Relaxed structures from a DFT study of these cases:
- a 2-atom Ru cluster on bare monoclinic HfO2(-111)
- a single Ru adatom on bare monoclinic HfO2(-111)
- a 3-atom Ru cluster on bare monoclinic HfO2(-111)
- a 4-atom Ru cluster on bare monoclinic HfO2(-111)
- a 5-atom Ru cluster on bare monoclinic HfO2(-111)
- a 6-atom Ru cluster on bare monoclinic HfO2(-111)

They can include metastable forms and reference structures, such as a clean host or a free molecule. Learned potentials proposed many of the starting structures, and made any amorphous part.

A slab (Hf36O72Ru), relaxed in r2SCAN+rVV10 with the first 36 atoms held:
109
Lattice="11.8704 0 0 -4.9449 11.0328 0 0 0 27.3" pbc="T T F"
O 7.924 3.174 2
O 2.319 6.852 2
O -3.286 10.529 2
O 10.59 0.416 2.448
O 4.985 4.093 2.448
O -0.62 7.771 2.448
O 4.385 0.5 2.553
O -1.22 4.177 2.553
O 5.045 7.855 2.553
O 8.164 0.628 2.949
Hf 9.442 2.306 2.904
O 2.559 4.306 2.949
Hf 3.837 5.984 2.904
O -3.046 7.983 2.949
Hf -1.768 9.662 2.904
O 1.771 1.988 3.136
O 8.036 5.665 3.136
O 2.431 9.343 3.136
Hf 3.79 2.556 3.16
Hf -1.815 6.234 3.16
Hf 4.451 9.911 3.16
Hf 6.25 0.095 3.445
Hf 0.579 0.316 3.425
Hf 0.645 3.772 3.445
Hf 6.844 3.994 3.425
Hf 6.91 7.45 3.445
Hf 1.239 7.671 3.425
O 5.826 2.098 3.943
O 0.221 5.776 3.943
O 6.486 9.454 3.943
O -0.571 2.208 4.154
O 5.695 5.886 4.154
O 0.09 9.564 4.154
O 8.513 3.06 4.492
O 2.908 6.738 4.492
O -2.697 10.416 4.492
O 3.74 2.911 5.137
O -1.86 6.605 5.116
O 4.409 10.28 5.127
O 6.644 0.19 5.495
O 1.042 3.854 5.497
O 7.298 7.542 5.495
O 0.232 0.281 5.73
O 6.489 3.943 5.736
O 0.886 7.625 5.74
Hf 5.486 2.03 6.033
Hf -0.118 5.703 6.045
Hf 6.15 9.383 6.027
O -1.401 4.101 6.119
O 4.211 0.433 6.15
O 4.87 7.793 6.166
Hf -0.283 2.262 6.273
Hf 5.979 5.93 6.273
Hf 0.375 9.605 6.281
Hf 8.544 3.554 6.496
Hf 2.929 7.206 6.487
Hf -2.666 10.915 6.493
O 9.661 1.683 6.62
O 4.05 5.353 6.594
O -1.544 9.031 6.637
Hf 8.381 0.099 6.729
Hf -2.829 7.429 6.73
Hf 2.766 3.772 6.759
O 8.013 5.524 7.032
O 2.445 9.205 7.018
O 1.753 1.854 7.065
O 7.223 1.922 7.283
O 1.629 5.592 7.266
O -3.978 9.306 7.255
O -1.187 6.439 7.615
O 5.172 10.227 7.641
O 4.514 2.859 7.667
O -0.215 2.898 8.269
O 6.029 6.462 8.275
O 0.486 10.24 8.266
O 8.834 3.587 8.604
O 3.285 7.294 8.607
O -2.322 10.962 8.605
O 8.061 0.019 8.843
O -3.206 7.4 8.829
O 2.451 3.723 8.867
O 0.755 7.562 9.021
Hf 2.183 9.123 9.229
Hf 1.44 1.85 9.338
Hf 7.623 2.02 9.329
Hf 7.686 5.473 9.317
Hf -3.606 9.407 9.3
Hf 2.06 5.755 9.371
O 0.23 0.184 9.525
Hf 4.487 3.239 9.631
O 6.492 3.793 9.593
Hf -1.2 6.961 9.608
Hf 5.157 10.619 9.6
Hf -0.535 10.824 9.838
Hf -1.175 3.527 9.881
Hf 5.112 7.175 9.888
O 6.393 8.891 9.893
O 5.756 1.438 9.971
O 0.186 5.346 10.105
O 9.516 1.664 10.204
O 3.974 5.287 10.178
O -1.784 9.047 10.22
O 3.292 1.687 10.318
O -2.332 5.351 10.288
O 3.977 9.082 10.306
O 0.343 2.642 10.765
O 6.635 6.291 10.765
O 0.93 9.648 10.797
Ru 0.84 7.584 11.048

A slab (Hf36O72Ru), relaxed in r2SCAN+rVV10 with the first 36 atoms held:
109
Lattice="11.8704 0 0 -4.9449 11.0328 0 0 0 27.3" pbc="T T F"
O 7.924 3.174 2
O 2.319 6.852 2
O -3.286 10.529 2
O 10.59 0.416 2.448
O 4.985 4.093 2.448
O -0.62 7.771 2.448
O 4.385 0.5 2.553
O -1.22 4.177 2.553
O 5.045 7.855 2.553
O 8.164 0.628 2.949
Hf 9.442 2.306 2.904
O 2.559 4.306 2.949
Hf 3.837 5.984 2.904
O -3.046 7.983 2.949
Hf -1.768 9.662 2.904
O 1.771 1.988 3.136
O 8.036 5.665 3.136
O 2.431 9.343 3.136
Hf 3.79 2.556 3.16
Hf -1.815 6.234 3.16
Hf 4.451 9.911 3.16
Hf 6.25 0.095 3.445
Hf 0.579 0.316 3.425
Hf 0.645 3.772 3.445
Hf 6.844 3.994 3.425
Hf 6.91 7.45 3.445
Hf 1.239 7.671 3.425
O 5.826 2.098 3.943
O 0.221 5.776 3.943
O 6.486 9.454 3.943
O -0.571 2.208 4.154
O 5.695 5.886 4.154
O 0.09 9.564 4.154
O 8.513 3.06 4.492
O 2.908 6.738 4.492
O -2.697 10.416 4.492
O 3.749 2.925 5.127
O -1.865 6.588 5.137
O 4.405 10.283 5.116
O 6.638 0.187 5.495
O 1.039 3.868 5.495
O 7.307 7.532 5.497
O 0.226 0.27 5.741
O 6.497 3.96 5.729
O 0.884 7.62 5.737
Hf 5.49 2.028 6.027
Hf -0.12 5.708 6.033
Hf 6.148 9.38 6.045
O 4.864 7.779 6.117
O 4.21 0.438 6.165
O -1.395 4.111 6.15
Hf -0.285 2.25 6.281
Hf 5.982 5.94 6.273
Hf 0.374 9.608 6.273
Hf 8.544 3.56 6.492
Hf 2.939 7.232 6.496
Hf -2.676 10.884 6.488
O 9.667 1.676 6.638
O 4.056 5.361 6.621
O -1.555 9.031 6.595
Hf 8.382 0.074 6.73
Hf 2.776 3.776 6.729
Hf -2.839 7.45 6.759
O 1.785 1.851 7.018
O 2.408 9.202 7.031
O 8.018 5.532 7.066
O 7.233 1.951 7.254
O 1.617 5.599 7.283
O -3.975 9.269 7.266
O 4.512 2.872 7.641
O 5.077 10.115 7.615
O -1.092 6.536 7.667
O -0.173 2.888 8.266
O 6.049 6.577 8.27
O 0.424 10.139 8.275
O 8.888 3.608 8.605
O 3.228 7.264 8.603
O -2.319 10.972 8.606
O 8.005 0.045 8.829
O 2.458 3.697 8.844
O -3.154 7.402 8.868
O 0.095 0.209 9.015
Hf 1.523 1.768 9.229
Hf 7.605 2.053 9.3
Hf 7.706 5.529 9.339
Hf 2.017 5.698 9.329
Hf 2.082 9.152 9.316
Hf -3.544 9.434 9.371
O 6.495 3.862 9.526
Hf 4.497 3.263 9.6
Hf -1.118 6.918 9.631
O 0.887 7.471 9.593
Hf 5.066 10.639 9.606
Hf -1.194 3.47 9.839
O 5.733 1.536 9.892
Hf 5.087 7.202 9.883
Hf -0.492 10.853 9.888
O 0.151 5.116 9.972
O 6.456 9.033 10.113
O 9.426 1.693 10.22
O 3.912 5.345 10.204
O -1.63 8.965 10.177
O 3.318 1.727 10.307
O -2.314 5.365 10.318
O 3.936 9.027 10.286
O 0.27 2.293 10.797
O 6.608 6.322 10.765
O 1.032 9.97 10.765
Ru 0.18 0.225 11.041

A slab (Hf36O72Ru, net moment 2 μB), relaxed in r2SCAN+rVV10 with the first 36 atoms held:
109
Lattice="11.8704 0 0 -4.9449 11.0328 0 0 0 27.3" pbc="T T F"
O 7.924 3.174 2
O 2.319 6.852 2
O -3.286 10.529 2
O 10.59 0.416 2.448
O 4.985 4.093 2.448
O -0.62 7.771 2.448
O 4.385 0.5 2.553
O -1.22 4.177 2.553
O 5.045 7.855 2.553
O 8.164 0.628 2.949
Hf 9.442 2.306 2.904
O 2.559 4.306 2.949
Hf 3.837 5.984 2.904
O -3.046 7.983 2.949
Hf -1.768 9.662 2.904
O 1.771 1.988 3.136
O 8.036 5.665 3.136
O 2.431 9.343 3.136
Hf 3.79 2.556 3.16
Hf -1.815 6.234 3.16
Hf 4.451 9.911 3.16
Hf 6.25 0.095 3.445
Hf 0.579 0.316 3.425
Hf 0.645 3.772 3.445
Hf 6.844 3.994 3.425
Hf 6.91 7.45 3.445
Hf 1.239 7.671 3.425
O 5.826 2.098 3.943
O 0.221 5.776 3.943
O 6.486 9.454 3.943
O -0.571 2.208 4.154
O 5.695 5.886 4.154
O 0.09 9.564 4.154
O 8.513 3.06 4.492
O 2.908 6.738 4.492
O -2.697 10.416 4.492
O 3.747 2.902 5.13
O -1.871 6.598 5.132
O 4.393 10.262 5.125
O 6.634 0.182 5.492
O 1.037 3.845 5.498
O 7.303 7.524 5.494
O 0.222 0.265 5.734
O 6.503 3.954 5.741
O 0.894 7.626 5.727
Hf 5.485 2.019 6.03
Hf -0.129 5.71 6.025
Hf 6.159 9.375 6.042
O 4.198 0.437 6.199
O -1.39 4.108 6.166
O 4.875 7.785 6.174
Hf -0.287 2.238 6.274
Hf 5.99 5.929 6.277
Hf 0.377 9.602 6.261
Hf 8.544 3.559 6.498
Hf 2.942 7.215 6.485
Hf -2.693 10.86 6.516
O 9.644 1.68 6.588
O 4.049 5.344 6.602
O -1.544 9.035 6.597
Hf 8.372 0.087 6.73
Hf 2.767 3.75 6.728
Hf -2.835 7.466 6.78
O 2.433 9.186 7.049
O 1.769 1.814 7.064
O 8.037 5.546 7.08
O 7.219 1.928 7.271
O 1.624 5.602 7.254
O -3.995 9.267 7.259
O -1.094 6.54 7.627
O 5.137 10.235 7.633
O 4.523 2.862 7.655
O 0.492 10.199 8.23
O -0.244 2.761 8.277
O 6.025 6.463 8.277
O 8.856 3.573 8.596
O 3.241 7.265 8.611
O -2.376 10.863 8.695
O 8.013 0.029 8.843
O 2.432 3.702 8.803
O -3.076 7.441 8.915
Hf 1.394 1.796 9.339
Hf 7.629 2.047 9.314
Hf 2.021 5.675 9.298
Hf 2.061 9.119 9.288
Hf 7.692 5.514 9.352
O 6.5 3.855 9.544
O 0.904 7.44 9.504
Hf -3.692 9.384 9.533
O 0.146 0.16 9.554
Hf 4.483 3.315 9.603
Hf -1.086 6.788 9.628
Hf 5.07 10.604 9.599
Hf 4.417 0.028 9.719
O 6.246 8.865 9.799
Hf -1.198 3.448 9.883
O 0.139 5.12 9.879
Hf 5.062 7.176 9.863
O 5.768 1.567 9.984
O 9.468 1.631 10.23
O 3.878 5.294 10.214
O 3.283 1.784 10.26
O -2.329 5.292 10.333
O 3.843 9.069 10.336
O 0.334 2.586 10.779
O 6.586 6.311 10.764
O 0.784 9.799 10.772
O -2.961 9.102 11.333
Ru -1.083 9.072 11.276

A slab (Hf36O72Ru), relaxed in PBEsol with the first 36 atoms held:
109
Lattice="11.8704 0 0 -4.9449 11.0328 0 0 0 27.3" pbc="T T F"
O 7.924 3.174 2
O 2.319 6.852 2
O -3.286 10.529 2
O 10.59 0.416 2.448
O 4.985 4.093 2.448
O -0.62 7.771 2.448
O 4.385 0.5 2.553
O -1.22 4.177 2.553
O 5.045 7.855 2.553
O 8.164 0.628 2.949
Hf 9.442 2.306 2.904
O 2.559 4.306 2.949
Hf 3.837 5.984 2.904
O -3.046 7.983 2.949
Hf -1.768 9.662 2.904
O 1.771 1.988 3.136
O 8.036 5.665 3.136
O 2.431 9.343 3.136
Hf 3.79 2.556 3.16
Hf -1.815 6.234 3.16
Hf 4.451 9.911 3.16
Hf 6.25 0.095 3.445
Hf 0.579 0.316 3.425
Hf 0.645 3.772 3.445
Hf 6.844 3.994 3.425
Hf 6.91 7.45 3.445
Hf 1.239 7.671 3.425
O 5.826 2.098 3.943
O 0.221 5.776 3.943
O 6.486 9.454 3.943
O -0.571 2.208 4.154
O 5.695 5.886 4.154
O 0.09 9.564 4.154
O 8.513 3.06 4.492
O 2.908 6.738 4.492
O -2.697 10.416 4.492
O 3.736 2.903 5.138
O -1.863 6.598 5.115
O 4.407 10.274 5.127
O 6.641 0.19 5.494
O 1.039 3.853 5.495
O 7.294 7.542 5.494
O 0.233 0.28 5.726
O 6.489 3.939 5.733
O 0.886 7.622 5.737
Hf 5.481 2.025 6.027
Hf -0.121 5.697 6.038
Hf 6.146 9.377 6.021
O -1.404 4.097 6.123
O 4.208 0.429 6.157
O 4.867 7.789 6.168
Hf -0.282 2.262 6.272
Hf 5.979 5.93 6.27
Hf 0.377 9.605 6.278
Hf 8.537 3.549 6.496
Hf 2.922 7.199 6.488
Hf -2.673 10.91 6.493
O 9.659 1.682 6.617
O 4.048 5.351 6.587
O -1.546 9.032 6.63
Hf 8.381 0.098 6.733
Hf -2.83 7.43 6.731
Hf 2.765 3.772 6.765
O 8.008 5.521 7.03
O 2.441 9.203 7.016
O 1.746 1.851 7.069
O 7.22 1.915 7.282
O 1.627 5.584 7.264
O -3.979 9.303 7.251
O -1.191 6.441 7.605
O 5.171 10.228 7.635
O 4.513 2.862 7.662
O -0.22 2.9 8.272
O 6.027 6.455 8.273
O 0.483 10.227 8.267
O 8.822 3.581 8.602
O 3.287 7.29 8.602
O -2.326 10.958 8.607
O 8.06 0.013 8.846
O -3.213 7.394 8.826
O 2.447 3.717 8.87
O 0.752 7.546 8.998
Hf 2.182 9.111 9.223
Hf 1.437 1.843 9.336
Hf 7.619 2.015 9.326
Hf 7.681 5.463 9.31
Hf -3.608 9.403 9.297
Hf 2.063 5.755 9.373
O 0.228 0.176 9.533
Hf 4.483 3.229 9.626
O 6.488 3.781 9.602
Hf -1.207 6.953 9.596
Hf 5.155 10.608 9.594
Hf -0.54 10.809 9.837
Hf -1.185 3.51 9.884
Hf 5.111 7.165 9.884
O 6.391 8.886 9.896
O 5.752 1.427 9.973
O 9.516 1.665 10.199
O 3.977 5.281 10.171
O 0.198 5.379 10.153
O -1.792 9.042 10.217
O 3.291 1.679 10.312
O -2.328 5.338 10.269
O 3.979 9.072 10.297
O 0.341 2.64 10.764
O 6.633 6.279 10.76
O 0.919 9.615 10.801
Ru 0.829 7.574 10.989

A slab (Hf36O72Ru), relaxed in rev-vdW-DF2 with the first 36 atoms held:
109
Lattice="11.8704 0 0 -4.9449 11.0328 0 0 0 27.3" pbc="T T F"
O 7.924 3.174 2
O 2.319 6.852 2
O -3.286 10.529 2
O 10.59 0.416 2.448
O 4.985 4.093 2.448
O -0.62 7.771 2.448
O 4.385 0.5 2.553
O -1.22 4.177 2.553
O 5.045 7.855 2.553
O 8.164 0.628 2.949
Hf 9.442 2.306 2.904
O 2.559 4.306 2.949
Hf 3.837 5.984 2.904
O -3.046 7.983 2.949
Hf -1.768 9.662 2.904
O 1.771 1.988 3.136
O 8.036 5.665 3.136
O 2.431 9.343 3.136
Hf 3.79 2.556 3.16
Hf -1.815 6.234 3.16
Hf 4.451 9.911 3.16
Hf 6.25 0.095 3.445
Hf 0.579 0.316 3.425
Hf 0.645 3.772 3.445
Hf 6.844 3.994 3.425
Hf 6.91 7.45 3.445
Hf 1.239 7.671 3.425
O 5.826 2.098 3.943
O 0.221 5.776 3.943
O 6.486 9.454 3.943
O -0.571 2.208 4.154
O 5.695 5.886 4.154
O 0.09 9.564 4.154
O 8.513 3.06 4.492
O 2.908 6.738 4.492
O -2.697 10.416 4.492
O -1.866 6.602 5.131
O 4.403 10.277 5.142
O 3.734 2.909 5.152
O 6.647 0.192 5.508
O 1.044 3.856 5.51
O 7.3 7.544 5.508
O 0.229 0.277 5.747
O 6.487 3.939 5.754
O 0.882 7.621 5.759
Hf 5.482 2.029 6.049
Hf 6.147 9.381 6.042
O -1.407 4.097 6.14
Hf -0.122 5.701 6.061
O 4.206 0.429 6.172
O 4.865 7.789 6.186
Hf -0.282 2.264 6.296
Hf 5.981 5.932 6.295
Hf 0.377 9.607 6.301
Hf 8.536 3.544 6.518
Hf 2.921 7.195 6.508
Hf -2.675 10.905 6.514
O 9.659 1.677 6.641
O 4.048 5.347 6.614
O -1.546 9.027 6.656
Hf 8.379 0.091 6.76
Hf 2.763 3.764 6.792
Hf -2.83 7.422 6.762
O 2.438 9.199 7.048
O 1.748 1.849 7.094
O 8.008 5.519 7.061
O 7.214 1.912 7.321
O 1.62 5.584 7.305
O -3.986 9.297 7.29
O 4.515 2.849 7.705
O -1.184 6.434 7.654
O 5.173 10.216 7.679
O -0.224 2.888 8.314
O 6.018 6.452 8.318
O 0.473 10.223 8.309
O 8.832 3.58 8.639
O 3.283 7.288 8.642
O -2.324 10.957 8.641
O 8.057 0.009 8.887
O 2.447 3.712 8.912
O -3.214 7.389 8.873
O 0.745 7.549 9.085
Hf 2.178 9.113 9.277
Hf -3.613 9.4 9.348
Hf 1.434 1.841 9.389
Hf 7.619 2.012 9.379
Hf 7.678 5.464 9.367
Hf 2.055 5.746 9.423
O 0.221 0.176 9.576
Hf 4.479 3.225 9.683
O 6.484 3.782 9.651
Hf -1.213 6.947 9.665
Hf 5.148 10.608 9.653
Hf -1.183 3.514 9.942
Hf 5.102 7.162 9.948
Hf -0.545 10.81 9.896
O 5.753 1.423 10.034
O 6.387 8.88 9.957
O 0.181 5.334 10.173
O 3.967 5.276 10.242
O 9.506 1.657 10.272
O -1.8 9.043 10.289
O 3.283 1.672 10.386
O -2.344 5.335 10.357
O 3.967 9.071 10.374
O 0.342 2.628 10.831
O 6.633 6.278 10.83
O 0.926 9.628 10.867
Ru 0.835 7.574 11.098

A slab (Hf36O72Ru2, net moment 2 μB), relaxed in r2SCAN+rVV10 with the first 36 atoms held:
110
Lattice="11.8704 0 0 -4.9449 11.0328 0 0 0 27.3" pbc="T T F"
O 7.924 3.174 2
O 2.319 6.852 2
O -3.286 10.529 2
O 10.59 0.416 2.448
O 4.985 4.093 2.448
O -0.62 7.771 2.448
O 4.385 0.5 2.553
O -1.22 4.177 2.553
O 5.045 7.855 2.553
O 8.164 0.628 2.949
Hf 9.442 2.306 2.904
O 2.559 4.306 2.949
Hf 3.837 5.984 2.904
O -3.046 7.983 2.949
Hf -1.768 9.662 2.904
O 1.771 1.988 3.136
O 8.036 5.665 3.136
O 2.431 9.343 3.136
Hf 3.79 2.556 3.16
Hf -1.815 6.234 3.16
Hf 4.451 9.911 3.16
Hf 6.25 0.095 3.445
Hf 0.579 0.316 3.425
Hf 0.645 3.772 3.445
Hf 6.844 3.994 3.425
Hf 6.91 7.45 3.445
Hf 1.239 7.671 3.425
O 5.826 2.098 3.943
O 0.221 5.776 3.943
O 6.486 9.454 3.943
O -0.571 2.208 4.154
O 5.695 5.886 4.154
O 0.09 9.564 4.154
O 8.513 3.06 4.492
O 2.908 6.738 4.492
O -2.697 10.416 4.492
O 3.738 2.901 5.133
O -1.873 6.579 5.124
O 4.401 10.246 5.133
O 6.64 0.177 5.496
O 1.028 3.839 5.501
O 7.298 7.541 5.498
O 0.234 0.27 5.73
O 6.493 3.938 5.736
O 0.888 7.63 5.732
Hf 5.483 2.026 6.031
Hf 6.152 9.377 6.032
Hf -0.118 5.711 6.054
O 4.214 0.433 6.18
O -1.381 4.098 6.229
O 4.879 7.789 6.203
Hf -0.287 2.24 6.282
Hf 5.985 5.926 6.275
Hf 0.37 9.6 6.278
O 9.627 1.668 6.544
Hf 8.538 3.535 6.491
Hf 2.93 7.198 6.493
Hf -2.67 10.907 6.494
O 4.054 5.351 6.593
O -1.566 9.046 6.6
Hf 8.379 0.08 6.731
Hf 2.765 3.768 6.746
Hf -2.826 7.43 6.748
O 8.021 5.514 7.046
O 2.428 9.188 7.046
O 1.753 1.851 7.075
O 1.64 5.603 7.234
O 7.21 1.902 7.282
O -3.983 9.295 7.278
O -1.141 6.552 7.614
O 4.52 2.865 7.652
O 5.193 10.257 7.65
O -0.314 2.599 8.322
O 6.024 6.43 8.279
O 0.444 10.146 8.285
O 8.805 3.538 8.598
O 3.26 7.298 8.641
O -2.374 10.958 8.621
O 2.441 3.68 8.839
O 3.103 11.023 8.838
O -3.195 7.37 8.857
Hf 7.586 1.982 9.331
Hf 7.649 5.453 9.332
O 0.784 7.492 9.303
Hf 2.158 9.122 9.278
Hf -3.605 9.393 9.328
Hf 1.419 1.82 9.366
Hf 2.092 5.689 9.381
O 0.021 5.093 9.539
Hf 4.475 3.212 9.619
O 6.489 3.762 9.625
Hf 5.154 10.595 9.62
Hf -1.222 6.881 9.654
O 0.249 0.154 9.755
O 6.365 8.855 9.821
O 5.721 1.417 9.925
Hf -1.291 3.437 9.856
Hf 5.098 7.162 9.882
Hf -0.546 10.794 9.862
O 4.032 5.242 10.113
O -1.784 9.02 10.236
O 9.455 1.611 10.259
O 3.271 1.673 10.339
O 9.486 5.288 10.311
O 3.965 9.087 10.34
O 0.374 2.8 10.824
O 6.621 6.296 10.777
O 0.927 9.722 10.805
Ru 0.824 7.496 11.319
Ru 0.671 5.127 11.45

A slab (Hf36O72Ru2, net moment 2 μB), relaxed in r2SCAN+rVV10 with the first 36 atoms held:
110
Lattice="11.8704 0 0 -4.9449 11.0328 0 0 0 27.3" pbc="T T F"
O 7.924 3.174 2
O 2.319 6.852 2
O -3.286 10.529 2
O 10.59 0.416 2.448
O 4.985 4.093 2.448
O -0.62 7.771 2.448
O 4.385 0.5 2.553
O -1.22 4.177 2.553
O 5.045 7.855 2.553
O 8.164 0.628 2.949
Hf 9.442 2.306 2.904
O 2.559 4.306 2.949
Hf 3.837 5.984 2.904
O -3.046 7.983 2.949
Hf -1.768 9.662 2.904
O 1.771 1.988 3.136
O 8.036 5.665 3.136
O 2.431 9.343 3.136
Hf 3.79 2.556 3.16
Hf -1.815 6.234 3.16
Hf 4.451 9.911 3.16
Hf 6.25 0.095 3.445
Hf 0.579 0.316 3.425
Hf 0.645 3.772 3.445
Hf 6.844 3.994 3.425
Hf 6.91 7.45 3.445
Hf 1.239 7.671 3.425
O 5.826 2.098 3.943
O 0.221 5.776 3.943
O 6.486 9.454 3.943
O -0.571 2.208 4.154
O 5.695 5.886 4.154
O 0.09 9.564 4.154
O 8.513 3.06 4.492
O 2.908 6.738 4.492
O -2.697 10.416 4.492
O 3.742 2.894 5.132
O -1.867 6.583 5.132
O 4.392 10.26 5.123
O 6.639 0.186 5.497
O 1.036 3.855 5.495
O 7.295 7.518 5.499
O 0.226 0.275 5.732
O 6.498 3.948 5.73
O 0.887 7.617 5.736
Hf 5.492 2.019 6.032
Hf -0.121 5.703 6.03
Hf 6.147 9.387 6.053
O 4.216 0.434 6.192
O -1.394 4.112 6.17
O 4.88 7.777 6.213
Hf -0.289 2.245 6.277
Hf 5.981 5.919 6.28
Hf 0.382 9.604 6.274
Hf 8.54 3.554 6.493
Hf 2.933 7.215 6.491
Hf -2.676 10.877 6.493
O 9.649 1.69 6.604
O 4.027 5.345 6.554
O -1.548 9.028 6.596
Hf 8.386 0.077 6.748
Hf 2.774 3.76 6.728
Hf -2.84 7.448 6.745
O 1.771 1.833 7.044
O 2.419 9.191 7.045
O 8.022 5.53 7.071
O -3.966 9.281 7.235
O 7.227 1.94 7.278
O 1.605 5.58 7.282
O 4.535 2.901 7.649
O 5.123 10.225 7.614
O -1.086 6.54 7.652
O -0.212 2.803 8.281
O 5.955 6.291 8.317
O 0.427 10.123 8.276
O 8.843 3.603 8.617
O 3.206 7.214 8.596
O -2.34 10.976 8.641
O 2.442 3.671 8.835
O -3.163 7.364 8.839
O 8.019 0.018 8.858
O 0.123 0.145 9.288
Hf 1.506 1.769 9.275
Hf 7.61 2.039 9.327
Hf 1.985 5.661 9.328
Hf 2.051 9.131 9.33
Hf 7.686 5.503 9.367
Hf -3.505 9.369 9.385
Hf 4.496 3.242 9.618
Hf -1.126 6.893 9.617
O 0.886 7.444 9.613
O 6.293 8.778 9.559
O 6.514 3.836 9.73
Hf 5.047 10.562 9.653
O 5.714 1.503 9.834
Hf -1.207 3.449 9.854
O 0.121 5.101 9.932
Hf 4.983 7.117 9.855
Hf -0.499 10.843 9.88
O -1.568 8.921 10.117
O 9.429 1.673 10.236
O 3.309 1.735 10.338
O 3.857 5.288 10.25
O -2.332 5.354 10.337
O 3.883 8.968 10.314
O 0.269 2.373 10.801
O 6.636 6.463 10.819
O 1.017 9.966 10.775
Ru 0.157 0.186 11.301
Ru 6.947 8.856 11.467

A slab (Hf36O72Ru2, net moment 4 μB), relaxed in r2SCAN+rVV10 with the first 36 atoms held:
110
Lattice="11.8704 0 0 -4.9449 11.0328 0 0 0 27.3" pbc="T T F"
O 7.924 3.174 2
O 2.319 6.852 2
O -3.286 10.529 2
O 10.59 0.416 2.448
O 4.985 4.093 2.448
O -0.62 7.771 2.448
O 4.385 0.5 2.553
O -1.22 4.177 2.553
O 5.045 7.855 2.553
O 8.164 0.628 2.949
Hf 9.442 2.306 2.904
O 2.559 4.306 2.949
Hf 3.837 5.984 2.904
O -3.046 7.983 2.949
Hf -1.768 9.662 2.904
O 1.771 1.988 3.136
O 8.036 5.665 3.136
O 2.431 9.343 3.136
Hf 3.79 2.556 3.16
Hf -1.815 6.234 3.16
Hf 4.451 9.911 3.16
Hf 6.25 0.095 3.445
Hf 0.579 0.316 3.425
Hf 0.645 3.772 3.445
Hf 6.844 3.994 3.425
Hf 6.91 7.45 3.445
Hf 1.239 7.671 3.425
O 5.826 2.098 3.943
O 0.221 5.776 3.943
O 6.486 9.454 3.943
O -0.571 2.208 4.154
O 5.695 5.886 4.154
O 0.09 9.564 4.154
O 8.513 3.06 4.492
O 2.908 6.738 4.492
O -2.697 10.416 4.492
O 3.742 2.896 5.13
O -1.867 6.587 5.134
O 4.395 10.262 5.123
O 6.637 0.184 5.497
O 1.037 3.858 5.495
O 7.298 7.523 5.499
O 0.226 0.272 5.734
O 6.498 3.946 5.731
O 0.886 7.619 5.735
Hf 5.491 2.019 6.032
Hf -0.124 5.706 6.032
Hf 6.148 9.384 6.052
O 4.215 0.432 6.197
O -1.394 4.111 6.163
O 4.878 7.778 6.196
Hf -0.289 2.245 6.274
Hf 5.984 5.919 6.272
Hf 0.379 9.602 6.277
Hf 8.543 3.553 6.495
Hf 2.934 7.22 6.493
Hf -2.677 10.872 6.494
O 9.652 1.684 6.606
O 4.032 5.349 6.56
O -1.553 9.027 6.591
Hf 8.384 0.074 6.742
Hf 2.775 3.767 6.725
Hf -2.844 7.447 6.756
O 1.776 1.833 7.035
O 2.418 9.194 7.044
O 8.029 5.527 7.064
O 7.228 1.935 7.277
O 1.61 5.59 7.28
O -3.975 9.278 7.254
O 4.531 2.898 7.644
O 5.121 10.21 7.619
O -1.09 6.543 7.658
O -0.203 2.824 8.268
O 5.978 6.33 8.294
O 0.419 10.106 8.286
O 8.854 3.593 8.616
O 3.214 7.23 8.604
O -2.353 10.96 8.637
O 2.442 3.676 8.827
O 8.019 0.013 8.853
O -3.17 7.376 8.855
Hf 1.512 1.776 9.249
O 0.112 0.174 9.275
Hf 7.61 2.032 9.322
Hf 1.994 5.669 9.329
Hf 2.062 9.133 9.34
Hf 7.687 5.498 9.366
Hf -3.54 9.387 9.404
Hf 4.496 3.242 9.612
Hf -1.128 6.9 9.624
O 0.886 7.451 9.614
Hf 5.052 10.588 9.639
O 6.513 3.823 9.681
O 6.317 8.797 9.663
O 5.716 1.496 9.84
Hf -1.198 3.46 9.845
Hf 5.023 7.127 9.844
O 0.126 5.107 9.928
Hf -0.503 10.836 9.889
O -1.604 8.927 10.144
O 9.448 1.655 10.22
O 3.867 5.284 10.228
O 3.306 1.728 10.318
O -2.325 5.353 10.329
O 3.912 8.989 10.329
O 0.283 2.385 10.788
O 6.612 6.383 10.799
O 1.018 9.962 10.779
Ru 0.221 0.255 11.336
Ru 6.978 9.056 11.75
